Relaxed structures from a DFT study of these cases:
- Pt in place of one Al atom in the top plane of the Al/Ir-terminated IrAl(110) surface
- Pt in place of one Al atom 2.2 Å below the Al/Ir-terminated IrAl(110) surface
- Pt in place of one Al atom 4.4 Å below the Al/Ir-terminated IrAl(110) surface

They can include metastable forms, forms that only their symmetry keeps from distorting, and reference structures, such as a clean host or a free molecule. Many lattices were held, and may come from another functional. Learned potentials proposed many of the starting structures, and made any amorphous part.

A slab (23 Al, 24 Ir and 1 Pt atoms), relaxed in rev-vdW-DF2 with the first 16 atoms held:
48
Lattice="7.3646 0 0 -2.4549 6.9434 0 0 0 24.1" pbc="T T F"
Al 3.682 0 5.5
Ir 6.137 0.868 5.5
Al 1.227 1.736 5.5
Ir 3.682 2.604 5.5
Al -1.227 3.472 5.5
Ir 1.227 4.34 5.5
Al 3.682 5.207 5.5
Ir -1.227 6.075 5.5
Al 0 0 7.626
Ir 2.455 0.868 7.626
Al 4.91 1.736 7.626
Ir 0 2.604 7.626
Al 2.455 3.472 7.626
Ir 4.91 4.34 7.626
Al 0 5.207 7.626
Ir 2.455 6.075 7.626
Al 1.226 1.734 9.737
Ir 3.682 2.602 9.75
Al 6.137 3.471 9.738
Ir 1.226 4.339 9.75
Al 3.682 5.207 9.737
Al 1.227 6.942 9.738
Ir 6.137 0.867 9.754
Ir -1.228 6.074 9.754
Ir 2.453 0.863 11.853
Al 4.903 1.739 11.899
Ir -0.003 2.599 11.853
Al 2.454 3.47 11.884
Ir 4.912 4.341 11.854
Al 0.006 5.201 11.899
Ir 2.456 6.077 11.854
Al 4.909 6.942 11.907
Ir 6.119 0.881 13.951
Al 1.221 1.725 14.028
Ir 3.669 2.612 13.951
Al -1.228 3.472 14.027
Ir 1.24 4.329 13.952
Al 3.689 5.217 14.028
Ir -1.209 6.063 13.952
Al 1.228 6.943 14.028
Ir 2.412 0.797 16.022
Ir -0.05 2.54 16.021
Ir 4.965 4.407 16.022
Ir 2.501 6.148 16.023
Al 0.001 0.002 16.252
Al 4.807 1.811 16.299
Pt 2.457 3.473 16.349
Al 0.106 5.136 16.3

A slab (23 Al, 24 Ir and 1 Pt atoms), relaxed in rev-vdW-DF2 with the first 16 atoms held:
48
Lattice="7.3646 0 0 -2.4549 6.9434 0 0 0 24.1" pbc="T T F"
Al 3.682 0 5.5
Ir 6.137 0.868 5.5
Al 1.227 1.736 5.5
Ir 3.682 2.604 5.5
Al -1.227 3.472 5.5
Ir 1.227 4.34 5.5
Al 3.682 5.207 5.5
Ir -1.227 6.075 5.5
Al 0 0 7.626
Ir 2.455 0.868 7.626
Al 4.91 1.736 7.626
Ir 0 2.604 7.626
Al 2.455 3.472 7.626
Ir 4.91 4.34 7.626
Al 0 5.207 7.626
Ir 2.455 6.075 7.626
Al 3.683 0.001 9.75
Ir 6.134 0.868 9.746
Al 1.232 1.734 9.736
Ir 3.684 2.601 9.746
Al -1.227 3.472 9.739
Ir 1.227 4.344 9.746
Al 3.679 5.211 9.736
Ir -1.222 6.076 9.746
Ir 0.018 2.593 11.839
Ir 4.895 4.352 11.839
Al 0.002 0.001 11.884
Ir 2.46 0.867 11.857
Al 4.917 1.745 11.92
Al 2.456 3.473 11.884
Al -0.005 5.2 11.921
Ir 2.454 6.079 11.857
Ir 6.146 0.827 13.961
Ir 3.642 2.598 13.96
Ir 1.271 4.348 13.961
Ir -1.233 6.118 13.962
Al 3.684 0.001 14.064
Al 1.212 1.749 14.056
Pt -1.226 3.473 14.083
Al 3.701 5.196 14.056
Ir 2.442 0.881 16.071
Ir 0.073 2.556 16.125
Ir 4.842 4.391 16.124
Ir 2.473 6.066 16.071
Al 4.912 1.738 16.272
Al 0.002 5.208 16.273
Al 0.002 0.002 16.406
Al 2.457 3.473 16.406

A slab (23 Al, 24 Ir and 1 Pt atoms), relaxed in rev-vdW-DF2 with the first 16 atoms held:
48
Lattice="7.3646 0 0 -2.4549 6.9434 0 0 0 24.1" pbc="T T F"
Al 3.682 0 5.5
Ir 6.137 0.868 5.5
Al 1.227 1.736 5.5
Ir 3.682 2.604 5.5
Al -1.227 3.472 5.5
Ir 1.227 4.34 5.5
Al 3.682 5.207 5.5
Ir -1.227 6.075 5.5
Al 0 0 7.626
Ir 2.455 0.868 7.626
Al 4.91 1.736 7.626
Ir 0 2.604 7.626
Al 2.455 3.472 7.626
Ir 4.91 4.34 7.626
Al 0 5.207 7.626
Ir 2.455 6.075 7.626
Ir 6.114 0.884 9.717
Ir 3.676 2.608 9.746
Ir 1.234 4.335 9.746
Ir -1.204 6.059 9.718
Al 3.682 0 9.75
Al 1.22 1.725 9.776
Al -1.227 3.471 9.75
Al 3.69 5.218 9.777
Pt 0 -0.001 11.913
Ir 2.512 0.899 11.891
Al 4.945 1.711 11.925
Ir 0.011 2.668 11.891
Al 2.455 3.472 11.926
Ir 4.9 4.275 11.891
Al -0.035 5.232 11.925
Ir 2.397 6.044 11.891
Ir 3.678 2.607 14.011
Ir 1.232 4.336 14.011
Al 3.682 0 14.089
Ir 6.106 0.89 14.052
Al 1.22 1.724 14.074
Al -1.227 3.471 14.089
Al 3.691 5.219 14.075
Ir -1.196 6.053 14.052
Ir 2.464 0.873 16.093
Ir 0.003 2.613 16.094
Ir 4.907 4.329 16.094
Ir 2.447 6.069 16.093
Al 0 0 16.324
Al 2.455 3.471 16.331
Al 4.894 1.747 16.353
Al 0.016 5.196 16.353
